Relaxed structures: P42/mnm RuO2(110) on Im-3m Ta(110)

3 cells of RuO2(110) on 8 of Ta(110), with [1-10] along [001]; the film is strained by +4.2% and −0.1% in the plane and −0.1% along its normal. The learned potential PET-MAD placed the film on the substrate, for up to three pairs of terminations. DFT then relaxed up to 6 Å on each side of the interface, with the rest of the substrate held and the rest of the film rigid, and the same atoms of each slab alone.

The interface (48 O, 24 Ru and 40 Ta atoms), relaxed in r2SCAN+rVV10:
112
Lattice="3.8036 5.3791 0 -7.6072 5.3791 0 0 0 35.84" pbc="T T F"
Ta -0.95 2.687 6.755
Ta -4.754 5.377 6.755
Ta -1.901 5.377 6.755
Ta 0.952 5.377 6.755
Ta -5.705 8.066 6.755
Ta -2.852 8.066 6.755
Ta 0.001 8.066 6.755
Ta -3.803 10.756 6.755
Ta -1.902 1.344 8.961
Ta 0.951 1.344 8.961
Ta -5.705 4.034 8.961
Ta -2.852 4.034 8.961
Ta 0 4.034 8.961
Ta 2.853 4.034 8.961
Ta -3.803 6.723 8.961
Ta -0.951 6.723 8.961
Ta 0 0 11.325
Ta -3.804 2.69 11.325
Ta -0.951 2.69 11.325
Ta 1.902 2.69 11.325
Ta -4.755 5.379 11.325
Ta -1.902 5.379 11.325
Ta 0.951 5.379 11.325
Ta -2.853 8.069 11.325
Ta -6.626 6.751 13.502
Ta -4.77 9.376 13.502
Ta -1.94 1.371 13.627
Ta -0.031 4.057 13.622
Ta -2.844 4.065 13.72
Ta -3.754 6.689 13.698
Ta -0.977 6.705 13.721
Ta -1.868 9.388 13.69
Ta -7.597 5.372 15.51
Ta -5.676 8.05 15.691
Ta -3.697 2.615 15.893
Ta -0.787 2.661 16.074
Ta 1.031 5.236 16.072
Ta -1.785 5.296 16.279
Ta -4.714 5.528 16.292
Ta -2.979 7.978 16.292
O 1.425 7.06 17.143
O -1.168 8.893 17.139
O -3.446 10.503 17.341
O 0.109 2.346 18.043
O 1.625 4.489 18.041
Ru -5.427 7.867 18.126
O -2.432 4.192 18.191
Ru -0.392 4.309 18.221
O -0.962 6.271 18.19
O -4.968 5.917 18.32
Ru -2.977 6.136 18.346
O -3.435 8.086 18.32
Ru 2.771 6.106 18.443
Ru 0.195 7.928 18.518
Ru -2.314 9.701 18.673
O 1.496 7.006 19.649
O -3.642 10.639 19.721
O -1.018 8.785 19.751
O -0.425 4.331 20.315
O -5.531 7.943 20.312
O -2.951 6.116 20.357
Ru 0.84 3.437 21.536
Ru -1.688 5.224 21.549
O -0.316 1.814 21.595
O -2.837 3.591 21.593
O 1.984 5.068 21.595
O -5.388 5.39 21.593
O -0.531 6.852 21.595
Ru -4.243 7.031 21.553
Ru 1.478 7.02 21.596
O -3.078 8.658 21.592
Ru -1.052 8.809 21.635
Ru -3.608 10.616 21.624
O -0.428 4.334 22.805
O -2.964 6.127 22.805
O -5.5 7.92 22.805
O 1.473 7.023 23.509
O -1.063 8.816 23.509
O -3.599 10.609 23.509
O 0.101 2.396 24.739
O -2.434 4.189 24.739
O 1.576 4.481 24.738
O -4.97 5.982 24.739
Ru 2.742 6.128 24.726
O -0.96 6.274 24.738
Ru 0.206 7.921 24.726
O -3.495 8.067 24.738
Ru -2.329 9.714 24.726
Ru -0.429 4.336 24.753
Ru -2.965 6.129 24.753
Ru -5.5 7.922 24.753
O 1.474 7.026 25.944
O -1.062 8.819 25.944
O -3.598 10.612 25.944
O -0.427 4.334 26.692
O -2.963 6.127 26.692
O -5.499 7.92 26.692
Ru -2.329 1.649 27.801
Ru -4.865 3.442 27.801
Ru -7.4 5.235 27.801
O -0.338 1.774 27.96
Ru 0.839 3.445 27.981
O -2.873 3.567 27.96
O 2.019 5.11 27.957
Ru -1.696 5.238 27.981
O -5.409 5.36 27.96
O -0.517 6.903 27.957
Ru -4.232 7.031 27.981
O -3.053 8.696 27.957
O -0.43 4.341 29.055
O -2.966 6.134 29.055
O -5.502 7.927 29.055

The strained slab of P42/mnm RuO2(110) alone (48 O and 24 Ru atoms), relaxed in r2SCAN+rVV10:
72
Lattice="3.8036 5.3791 0 -7.6072 5.3791 0 0 0 25.6" pbc="T T F"
O 1.51 6.994 6.92
O -1.025 8.787 6.919
O -3.561 10.581 6.92
O 0.155 2.388 8.031
O -2.381 4.181 8.031
O 1.602 4.434 8.033
O -4.917 5.974 8.032
Ru 2.781 6.101 7.985
O -0.934 6.227 8.033
Ru 0.245 7.895 7.985
O -3.47 8.02 8.033
Ru -2.291 9.687 7.985
Ru -0.389 4.307 8.18
Ru -2.925 6.101 8.18
Ru -5.461 7.894 8.18
O 1.512 6.996 9.302
O -1.024 8.789 9.302
O -3.56 10.582 9.302
O -0.391 4.305 10.027
O -2.927 6.098 10.027
O -5.462 7.891 10.027
O -0.283 1.768 11.222
Ru 0.877 3.408 11.24
O -2.819 3.561 11.222
O 2.037 5.048 11.221
Ru -1.659 5.201 11.24
O -5.354 5.354 11.222
O -0.499 6.842 11.221
Ru -4.194 6.994 11.24
Ru 1.511 6.994 11.207
O -3.035 8.635 11.222
Ru -1.025 8.787 11.207
Ru -3.561 10.581 11.207
O -0.39 4.305 12.448
O -2.926 6.098 12.448
O -5.462 7.891 12.448
O 1.511 6.994 13.153
O -1.025 8.787 13.153
O -3.561 10.58 13.153
O 0.139 2.367 14.382
O -2.396 4.16 14.382
Ru -0.391 4.306 14.397
O 1.614 4.452 14.381
O -4.932 5.953 14.382
Ru -2.927 6.099 14.397
Ru 2.78 6.099 14.37
O -0.922 6.245 14.381
Ru -5.462 7.893 14.397
Ru 0.244 7.892 14.37
O -3.457 8.038 14.381
Ru -2.291 9.685 14.37
O 1.512 6.997 15.587
O -1.024 8.79 15.587
O -3.56 10.583 15.587
O -0.389 4.305 16.335
O -2.925 6.098 16.335
O -5.461 7.891 16.335
Ru -2.291 1.62 17.445
Ru -4.827 3.413 17.445
Ru -7.362 5.206 17.445
O -0.3 1.745 17.603
Ru 0.877 3.416 17.624
O -2.835 3.538 17.603
O 2.057 5.081 17.6
Ru -1.658 5.209 17.624
O -5.371 5.33 17.603
O -0.479 6.874 17.6
Ru -4.194 7.002 17.624
O -3.014 8.667 17.6
O -0.392 4.312 18.698
O -2.928 6.105 18.698
O -5.464 7.898 18.698
